Relaxed crystal structures

Cu2SeS3 (R-3), relaxed in r2SCAN+rVV10:
{"group": "R-3", "cell": {"a": 8.263, "c": 10.177}, "sites": [["Cu", "3a", 0, 0, 0], ["Cu", "9e", 0.5, 0, 0], ["Se", "6c", 0, 0, 0.3867], ["S", "18f", 0.7003, 0.599, 0.2014]]}

CuAuS4 (P21/m), relaxed in r2SCAN+rVV10:
{"group": "P2_1/m", "cell": {"a": 4.226, "b": 7.028, "c": 8.007, "beta": 105.05}, "sites": [["Au", "2a", 0, 0, 0], ["Cu", "2e", 0.3896, 0.75, 0.3478], ["S", "2e", 0.6031, 0.25, 0.9408], ["S", "4f", 0.0401, 0.0142, 0.3041], ["S", "2e", 0.3483, 0.25, 0.3741]]}

CuAuS4 (P21/m), relaxed in r2SCAN+rVV10:
{"group": "P2_1/m", "cell": {"a": 4.336, "b": 6.886, "c": 7.626, "beta": 94}, "sites": [["Au", "2a", 0, 0, 0], ["Cu", "2e", 0.4527, 0.75, 0.3433], ["S", "2e", 0.342, 0.25, 0.9253], ["S", "4f", 0.1167, 0.0116, 0.3088], ["S", "2e", 0.4096, 0.25, 0.3613]]}

Cu2SeS3 (P21), relaxed in r2SCAN+rVV10:
{"group": "P2_1", "cell": {"a": 5.86, "b": 5.84, "c": 5.843, "beta": 89.77}, "sites": [["Cu", "2a", 0.0104, 0, 0.7465], ["Cu", "2a", 0.4995, 0.9876, 0.2645], ["Se", "2a", 0.3903, 0.3863, 0.1416], ["S", "2a", 0.6061, 0.5997, 0.3571], ["S", "2a", 0.1002, 0.5967, 0.6471], ["S", "2a", 0.902, 0.3942, 0.8488]]}

Cu2SeS3 (P21/m), relaxed in r2SCAN+rVV10:
{"group": "P2_1/m", "cell": {"a": 4.09, "b": 6.967, "c": 7.651, "beta": 94.19}, "sites": [["Cu", "2a", 0, 0, 0], ["Cu", "2e", 0.4626, 0.75, 0.3168], ["S", "2e", 0.3244, 0.25, 0.9451], ["S", "4f", 0.0927, 1.0025, 0.2925], ["Se", "2e", 0.4283, 0.25, 0.3657]]}

CuAuSeS3 (P21/m), relaxed in r2SCAN+rVV10:
{"group": "P2_1/m", "cell": {"a": 4.329, "b": 7.055, "c": 7.721, "beta": 92.51}, "sites": [["Au", "2a", 0, 0, 0], ["Cu", "2e", 0.4448, 0.75, 0.334], ["S", "2e", 0.3373, 0.25, 0.9287], ["S", "4f", 0.1118, 1.0048, 0.3043], ["Se", "2e", 0.4351, 0.25, 0.3573]]}
